Relaxed surfaces of Zr8N9 (P-3m1)

Miller indices refer to the conventional cell with roughly a = 3.3 Å, c = 21.8 Å. A slab's termination, or an adsorbate's site, needn't be the most stable one. Unless it was free, the lattice is the bulk crystal's, which may come from another functional.

A (01-13) slab (36 N and 32 Zr atoms), relaxed in r2SCAN:
68
Lattice="3.3197 0 0 -1.6599 23.4147 0 0 0 28.0388" pbc="T T F"
N 0 13.421 8.018
Zr 1.66 14.596 8.362
N 0 16.311 8.74
Zr 1.66 17.765 9.222
N 1.66 10.734 9.333
N 0 19.336 9.434
Zr 0 11.952 9.525
N 0 7.621 9.876
Zr 1.66 20.826 9.942
Zr 1.66 8.772 10.031
N 0 22.41 10.153
N 1.66 14.206 10.412
Zr 0 0.502 10.625
N 1.66 2.082 10.836
Zr 0 15.593 10.956
Zr 0 3.61 11.305
N 1.66 17.16 11.274
N 1.66 5.182 11.584
N 0 12.045 11.641
Zr 0 18.709 11.72
Zr 0 6.731 11.811
N 1.66 20.315 11.981
N 1.66 8.413 12.219
Zr 1.66 13.034 12.463
Zr 0 21.86 12.465
N 0 0.041 12.662
Zr 0 10.132 12.835
N 0 15.077 13.049
Zr 1.66 1.579 13.148
N 0 3.175 13.351
N 1.66 11.092 13.503
Zr 1.66 16.642 13.493
Zr 1.66 4.734 13.838
N 0 18.159 13.984
N 0 6.315 14.054
Zr 1.66 19.74 14.201
Zr 1.66 7.832 14.546
N 1.66 13.382 14.535
N 0 21.299 14.688
Zr 1.66 22.895 14.89
N 0 9.397 14.989
Zr 0 14.342 15.203
N 1.66 1.018 15.377
Zr 0 2.613 15.573
Zr 1.66 11.44 15.576
N 1.66 16.061 15.82
N 1.66 4.158 16.058
Zr 0 17.742 16.228
Zr 0 5.764 16.319
N 0 12.429 16.398
N 1.66 19.291 16.455
Zr 0 20.864 16.734
N 1.66 7.314 16.765
Zr 0 8.88 17.083
N 1.66 22.392 17.203
Zr 1.66 0.558 17.413
N 1.66 10.267 17.627
N 0 2.064 17.885
Zr 1.66 15.702 18.008
Zr 1.66 3.648 18.097
N 0 16.853 18.163
Zr 0 12.522 18.514
N 0 5.138 18.605
N 1.66 13.739 18.706
Zr 1.66 6.709 18.817
N 0 8.163 19.299
Zr 1.66 9.878 19.677
N 0 11.052 20.021
